Relaxed structures: Fm-3m NbC(100) on Pnnm Ti2Se(100)

10 cells of NbC(100) on 2 of Ti2Se(100), with [01-3] along [001]; the film is strained by +2.4% and −3.0% in the plane and +0.3% along its normal. The learned potential PET-MAD placed the film on the substrate, for up to three pairs of terminations. DFT then relaxed up to 6 Å on each side of the interface, with the rest of the substrate held and the rest of the film rigid, and the same atoms of each slab alone.

The interface (60 C, 60 Nb, 24 Se and 48 Ti atoms), relaxed in r2SCAN+rVV10:
192
Lattice="6.8621 0 0 0 14.4875 0 0 0 38.4" pbc="T T F"
Se 1.715 8.29 7.162
Se 5.146 8.29 7.162
Se 3.43 1.246 7.495
Se 6.861 1.246 7.495
Se 1.712 4.906 7.826
Se 5.144 4.906 7.826
Ti 0 9.911 8.117
Ti 3.431 9.911 8.117
Ti 3.43 6.783 8.503
Ti 6.861 6.783 8.503
Ti 0.001 13.407 8.864
Ti 3.432 13.407 8.864
Ti 3.428 3.456 9.099
Ti 6.859 3.456 9.099
Se 1.716 11.486 9.134
Se 5.147 11.486 9.134
Ti 1.715 1.07 9.254
Ti 5.146 1.07 9.254
Ti 1.715 8.741 9.804
Ti 5.146 8.741 9.804
Ti 1.712 5.599 10.43
Ti 5.143 5.599 10.43
Se 1.713 2.976 10.931
Se 5.144 2.976 10.931
Ti 3.43 10.989 11.116
Ti 6.861 10.989 11.116
Ti 1.715 13.319 11.077
Ti 5.146 13.319 11.077
Ti 3.43 1.047 11.493
Ti 6.861 1.047 11.493
Ti 3.428 7.522 11.781
Ti 6.859 7.522 11.781
Ti 3.429 4.273 12.328
Ti 6.861 4.273 12.328
Se 1.714 9.428 12.276
Se 5.146 9.428 12.276
Se 0.006 13.171 12.892
Se 3.442 13.175 12.872
Se 1.708 6.012 13.125
Se 5.138 6.006 13.128
Se 3.41 2.19 13.736
Se 6.851 2.196 13.738
Ti 1.74 11.48 13.768
Ti 5.161 11.48 13.775
Ti 1.731 0.291 14.092
Ti 5.164 0.291 14.138
Ti 5.16 8.308 14.72
Ti 1.658 3.842 14.842
Ti 5.083 3.786 14.828
Ti 1.732 8.274 14.782
Ti 3.425 6.116 15.044
Ti 6.833 6.167 15.019
Se 0.052 10.124 15.338
Se 3.441 10.136 15.304
Ti 0.079 12.942 15.434
Ti 3.431 12.973 15.378
Ti 0.009 1.533 16.189
Ti 3.345 1.519 16.187
Se 6.718 4.257 16.698
Se 3.37 4.125 16.756
Ti 5.206 10.769 17.126
Ti 1.79 10.649 17.344
Ti 1.842 6.098 17.383
Ti 3.563 8.338 17.435
Ti 5.436 14.293 17.561
Ti 6.766 8.378 17.729
Se 3.499 12.495 17.686
Ti 5.066 5.91 17.789
Se 0.171 12.436 17.811
Ti 1.922 0.095 17.967
Ti 4.958 2.538 18.044
Ti 1.4 2.958 18.004
C 6.832 1.335 18.429
C 4.877 9.451 18.597
C 3.088 6.855 18.898
C 1.469 4.066 19.896
C 5.622 5.606 19.933
C 0.17 8.429 19.938
Nb 4.915 7.735 20.041
Nb 2.117 9.176 19.988
Nb 6.266 10.62 20.011
C 1.494 11.25 20.002
C 2.798 14.343 20.047
C 4.23 2.68 20.052
Nb 3.509 4.825 20.099
Nb 0.795 6.277 20.073
C 5.514 12.87 20.108
Nb 4.883 0.536 20.194
Nb 2.235 1.93 20.241
Nb 6.279 3.542 20.192
Nb 3.487 12.293 20.211
Nb 0.705 13.453 20.214
C 3.532 4.874 22.237
C 0.804 6.304 22.232
C 4.904 7.763 22.24
Nb 0.101 8.482 22.219
C 2.162 9.2 22.207
C 6.251 10.644 22.216
C 4.906 0.51 22.322
C 2.161 1.975 22.349
Nb 4.255 2.673 22.326
C 6.281 3.441 22.3
Nb 1.482 4.118 22.256
Nb 5.57 5.642 22.276
Nb 2.845 7.086 22.328
Nb 4.226 9.883 22.341
Nb 1.478 11.297 22.285
C 3.514 12.096 22.319
Nb 5.568 12.844 22.32
C 0.777 13.518 22.338
Nb 2.808 14.292 22.335
Nb 0.106 1.24 22.408
Nb 4.897 0.503 24.525
C 0.099 1.241 24.547
Nb 2.161 1.979 24.525
C 4.223 2.696 24.549
Nb 6.276 3.432 24.509
C 1.478 4.141 24.524
Nb 3.53 4.874 24.49
C 5.588 5.592 24.512
Nb 0.786 6.306 24.472
C 2.844 7.039 24.507
Nb 4.919 7.749 24.485
C 0.1 8.477 24.512
Nb 2.15 9.194 24.494
C 4.215 9.921 24.511
Nb 6.274 10.651 24.49
C 1.468 11.363 24.527
Nb 3.526 12.095 24.506
C 5.584 12.815 24.548
Nb 0.783 13.535 24.515
C 2.838 14.275 24.558
C 4.903 0.512 26.763
Nb 0.099 1.237 26.763
C 2.158 1.961 26.763
Nb 4.216 2.685 26.763
C 6.275 3.41 26.763
Nb 1.472 4.134 26.763
C 3.53 4.859 26.763
Nb 5.589 5.583 26.763
C 0.785 6.307 26.763
Nb 2.844 7.032 26.763
C 4.903 7.756 26.763
Nb 0.099 8.48 26.763
C 2.158 9.205 26.763
Nb 4.216 9.929 26.763
C 6.275 10.653 26.763
Nb 1.472 11.378 26.763
C 3.53 12.102 26.763
Nb 5.589 12.827 26.763
C 0.785 13.551 26.763
Nb 2.844 14.275 26.763
Nb 4.903 0.514 28.962
C 0.099 1.238 29.018
Nb 2.158 1.962 28.962
C 4.216 2.686 29.018
Nb 6.275 3.411 28.962
C 1.471 4.135 29.018
Nb 3.53 4.86 28.962
C 5.588 5.584 29.018
Nb 0.785 6.309 28.962
C 2.844 7.033 29.018
Nb 4.903 7.757 28.962
C 0.099 8.481 29.018
Nb 2.158 9.206 28.962
C 4.216 9.93 29.018
Nb 6.275 10.655 28.962
C 1.471 11.379 29.018
Nb 3.53 12.104 28.962
C 5.588 12.828 29.018
Nb 0.785 13.552 28.962
C 2.844 14.276 29.018
Nb 0.099 1.238 31.086
Nb 4.216 2.687 31.086
Nb 1.472 4.136 31.086
Nb 5.589 5.585 31.086
Nb 2.844 7.034 31.086
Nb 0.099 8.482 31.086
Nb 4.216 9.931 31.086
Nb 1.472 11.38 31.086
Nb 5.589 12.829 31.086
Nb 2.844 14.277 31.086
C 4.903 0.512 31.306
C 2.159 1.961 31.306
C 6.276 3.41 31.306
C 3.531 4.859 31.306
C 0.786 6.307 31.306
C 4.903 7.756 31.306
C 2.159 9.205 31.306
C 6.276 10.654 31.306
C 3.531 12.102 31.306
C 0.786 13.551 31.306

The strained slab of Fm-3m NbC(100) alone (60 C and 60 Nb atoms), relaxed in r2SCAN+rVV10:
120
Lattice="6.8621 0 0 0 14.4875 0 0 0 25.6" pbc="T T F"
C 0.097 1.219 7.173
C 4.214 2.668 7.173
C 1.469 4.117 7.173
C 5.587 5.565 7.173
C 2.842 7.014 7.173
C 0.097 8.463 7.173
C 4.214 9.912 7.173
C 1.469 11.36 7.173
C 5.587 12.809 7.173
C 2.842 14.258 7.173
Nb 4.9 0.495 7.347
Nb 2.155 1.944 7.347
Nb 6.273 3.392 7.347
Nb 3.528 4.841 7.347
Nb 0.783 6.29 7.347
Nb 4.9 7.739 7.347
Nb 2.155 9.187 7.347
Nb 6.273 10.636 7.347
Nb 3.528 12.085 7.347
Nb 0.783 13.534 7.347
C 4.9 0.495 9.421
C 2.155 1.944 9.421
C 6.273 3.393 9.421
C 3.528 4.841 9.421
C 0.783 6.29 9.421
C 4.9 7.739 9.421
C 2.155 9.188 9.421
C 6.273 10.636 9.421
C 3.528 12.085 9.421
C 0.783 13.534 9.421
Nb 0.097 1.219 9.49
Nb 4.214 2.668 9.49
Nb 1.469 4.117 9.49
Nb 5.587 5.565 9.49
Nb 2.842 7.014 9.49
Nb 0.097 8.463 9.49
Nb 4.214 9.912 9.49
Nb 1.469 11.36 9.49
Nb 5.587 12.809 9.49
Nb 2.842 14.258 9.49
Nb 4.9 0.496 11.662
C 0.097 1.22 11.714
Nb 2.155 1.944 11.662
C 4.214 2.669 11.714
Nb 6.272 3.393 11.662
C 1.469 4.117 11.714
Nb 3.527 4.842 11.662
C 5.586 5.566 11.714
Nb 0.782 6.291 11.662
C 2.841 7.015 11.714
Nb 4.9 7.739 11.662
C 0.097 8.464 11.714
Nb 2.155 9.188 11.662
C 4.214 9.912 11.714
Nb 6.272 10.637 11.662
C 1.469 11.361 11.714
Nb 3.527 12.086 11.662
C 5.586 12.81 11.714
Nb 0.782 13.534 11.662
C 2.841 14.259 11.714
C 4.9 0.495 13.928
Nb 0.097 1.219 13.928
C 2.155 1.944 13.928
Nb 4.214 2.668 13.928
C 6.273 3.392 13.928
Nb 1.469 4.117 13.928
C 3.528 4.841 13.928
Nb 5.587 5.566 13.928
C 0.783 6.29 13.928
Nb 2.842 7.014 13.928
C 4.9 7.739 13.928
Nb 0.097 8.463 13.928
C 2.155 9.187 13.928
Nb 4.214 9.912 13.928
C 6.273 10.636 13.928
Nb 1.469 11.36 13.928
C 3.528 12.085 13.928
Nb 5.587 12.809 13.928
C 0.783 13.534 13.928
Nb 2.842 14.258 13.928
Nb 4.9 0.496 16.127
Nb 2.155 1.945 16.127
Nb 6.273 3.394 16.127
Nb 3.528 4.843 16.127
Nb 0.783 6.291 16.127
Nb 4.9 7.74 16.127
Nb 2.155 9.189 16.127
Nb 6.273 10.638 16.127
Nb 3.528 12.086 16.127
Nb 0.783 13.535 16.127
C 0.097 1.22 16.183
C 4.214 2.669 16.183
C 1.469 4.118 16.183
C 5.586 5.567 16.183
C 2.841 7.015 16.183
C 0.097 8.464 16.183
C 4.214 9.913 16.183
C 1.469 11.362 16.183
C 5.586 12.81 16.183
C 2.841 14.259 16.183
Nb 0.097 1.221 18.251
Nb 4.214 2.67 18.251
Nb 1.469 4.119 18.251
Nb 5.587 5.567 18.251
Nb 2.842 7.016 18.251
Nb 0.097 8.465 18.251
Nb 4.214 9.914 18.251
Nb 1.469 11.362 18.251
Nb 5.587 12.811 18.251
Nb 2.842 14.26 18.251
C 4.901 0.495 18.471
C 2.156 1.944 18.471
C 6.274 3.393 18.471
C 3.529 4.841 18.471
C 0.784 6.29 18.471
C 4.901 7.739 18.471
C 2.156 9.188 18.471
C 6.274 10.636 18.471
C 3.529 12.085 18.471
C 0.784 13.534 18.471

The interface (60 C, 60 Nb, 24 Se and 48 Ti atoms), relaxed in r2SCAN+rVV10:
192
Lattice="6.8621 0 0 0 14.4875 0 0 0 38.4" pbc="T T F"
Se 1.715 8.318 6.966
Se 5.146 8.318 6.966
Se 1.713 4.932 7.627
Se 5.144 4.932 7.627
Ti 3.43 9.937 7.938
Ti 6.861 9.937 7.938
Ti 3.43 6.818 8.299
Ti 6.861 6.818 8.299
Ti 3.429 13.472 8.762
Ti 6.86 13.472 8.762
Ti 1.715 1.139 8.938
Ti 5.146 1.139 8.938
Ti 3.429 3.616 9.008
Ti 6.86 3.616 9.008
Se 1.715 11.508 8.96
Se 5.146 11.508 8.96
Ti 1.715 8.758 9.611
Ti 5.146 8.758 9.611
Ti 1.713 5.609 10.231
Ti 5.144 5.609 10.231
Se 1.713 2.973 10.747
Se 5.144 2.973 10.747
Ti 3.43 10.994 10.923
Ti 6.861 10.994 10.923
Ti 1.715 13.351 10.885
Ti 5.146 13.351 10.885
Ti 0 1.061 11.207
Ti 3.432 1.061 11.207
Ti 3.428 7.533 11.589
Ti 6.859 7.533 11.589
Se 1.714 9.433 12.08
Se 5.145 9.433 12.08
Ti 3.43 4.272 12.152
Ti 6.861 4.272 12.152
Se 0 13.243 12.746
Se 3.431 13.243 12.746
Se 1.716 6 12.863
Se 5.147 6 12.863
Se 3.425 2.193 13.428
Se 6.853 2.194 13.442
Ti 1.728 11.455 13.607
Ti 5.15 11.468 13.592
Ti 1.713 0.325 13.889
Ti 5.143 0.325 13.902
Ti 1.735 8.339 14.586
Ti 1.714 3.797 14.653
Ti 5.107 3.823 14.664
Ti 5.161 8.287 14.65
Ti 0.005 6.162 14.82
Ti 3.42 6.163 14.824
Se 0.006 10.138 15.275
Se 3.472 10.142 15.29
Ti 6.859 12.843 15.252
Ti 3.443 12.852 15.256
Ti 3.376 1.738 15.794
Ti 6.835 1.682 15.815
Se 6.849 4.227 16.509
Se 3.39 4.299 16.597
Ti 1.718 14.229 16.943
Ti 5.089 14.182 16.91
Ti 1.77 10.658 17.214
Ti 5.328 6.087 17.362
Ti 0.186 8.292 17.45
Ti 1.592 5.848 17.726
Ti 3.314 8.259 17.838
Ti 5.12 10.626 17.828
Se 0.052 12.444 17.754
Se 3.41 12.495 17.789
Ti 1.597 2.948 17.997
Se 6.756 1.044 18.135
Se 3.404 1.202 18.127
Ti 5.119 3.102 18.053
C 1.412 9.295 18.77
C 6.614 6.668 18.906
C 2.283 5.115 19.857
C 3.685 7.986 20.025
C 5.063 10.809 20.01
C 5.079 3.597 20.105
Nb 4.268 5.766 20.104
Nb 1.571 7.351 20.128
Nb 5.668 8.651 20.07
Nb 0.253 4.342 20.247
Nb 2.967 10.232 20.191
C 1.009 2.278 20.289
Nb 0.22 11.778 20.329
C 2.27 12.361 20.33
Nb 3.079 2.804 20.425
C 6.417 13.761 20.429
Nb 1.647 0.004 20.518
C 3.725 0.673 20.471
Nb 5.776 1.403 20.529
Nb 4.315 13.084 20.463
C 4.362 5.843 22.337
Nb 3.667 7.989 22.328
C 5.729 8.686 22.327
Nb 5.063 3.712 22.441
C 0.255 4.41 22.403
Nb 2.298 5.11 22.421
C 1.611 7.276 22.363
C 2.985 10.124 22.388
Nb 5.07 10.809 22.423
Nb 0.925 2.298 22.536
C 3.008 2.942 22.53
Nb 6.425 6.555 22.48
Nb 0.914 9.434 22.507
C 0.235 11.581 22.478
Nb 2.304 12.241 22.538
C 4.357 13.041 22.546
C 1.621 0.018 22.565
Nb 3.692 0.775 22.627
C 5.757 1.469 22.593
Nb 6.438 13.698 22.599
Nb 1.63 7.27 24.641
Nb 1.621 0.005 24.731
Nb 5.752 1.482 24.734
C 0.946 2.214 24.744
Nb 3.003 2.938 24.715
C 5.058 3.663 24.718
Nb 0.243 4.4 24.678
C 2.311 5.107 24.673
Nb 4.358 5.832 24.661
C 6.421 6.55 24.667
C 3.675 7.983 24.668
Nb 5.727 8.692 24.651
C 0.931 9.417 24.684
Nb 2.995 10.138 24.681
C 5.045 10.859 24.691
Nb 0.241 11.579 24.705
Nb 4.357 13.043 24.727
C 3.685 0.741 24.793
C 2.299 12.315 24.756
C 6.421 13.775 24.782
C 1.621 0.019 26.951
Nb 3.68 0.743 26.951
C 5.738 1.468 26.951
Nb 0.935 2.192 26.951
C 2.994 2.917 26.951
Nb 5.052 3.641 26.951
C 0.249 4.365 26.951
Nb 2.307 5.09 26.951
C 4.366 5.814 26.951
Nb 6.425 6.538 26.951
C 1.621 7.263 26.951
Nb 3.68 7.987 26.951
C 5.738 8.711 26.951
Nb 0.935 9.436 26.951
C 2.994 10.16 26.951
Nb 5.052 10.885 26.951
C 0.249 11.609 26.951
Nb 2.307 12.333 26.951
C 4.366 13.058 26.951
Nb 6.425 13.782 26.951
Nb 1.621 0.02 29.151
C 3.68 0.745 29.207
Nb 5.739 1.469 29.151
C 0.935 2.193 29.207
Nb 2.994 2.918 29.151
C 5.052 3.642 29.207
Nb 0.249 4.367 29.151
C 2.307 5.091 29.207
Nb 4.366 5.816 29.151
C 6.424 6.539 29.207
Nb 1.621 7.264 29.151
C 3.68 7.988 29.207
Nb 5.739 8.713 29.151
C 0.935 9.437 29.207
Nb 2.994 10.162 29.151
C 5.052 10.886 29.207
Nb 0.249 11.61 29.151
C 2.307 12.334 29.207
Nb 4.366 13.059 29.151
C 6.424 13.783 29.207
Nb 3.68 0.745 31.275
Nb 0.935 2.194 31.275
Nb 5.052 3.643 31.275
Nb 2.307 5.091 31.275
Nb 6.425 6.54 31.275
Nb 3.68 7.989 31.275
Nb 0.935 9.438 31.275
Nb 5.052 10.886 31.275
Nb 2.307 12.335 31.275
Nb 6.425 13.784 31.275
C 1.622 0.019 31.494
C 5.739 1.468 31.494
C 2.994 2.917 31.494
C 0.249 4.365 31.494
C 4.367 5.814 31.494
C 1.622 7.263 31.494
C 5.739 8.712 31.494
C 2.994 10.16 31.494
C 0.249 11.609 31.494
C 4.367 13.058 31.494
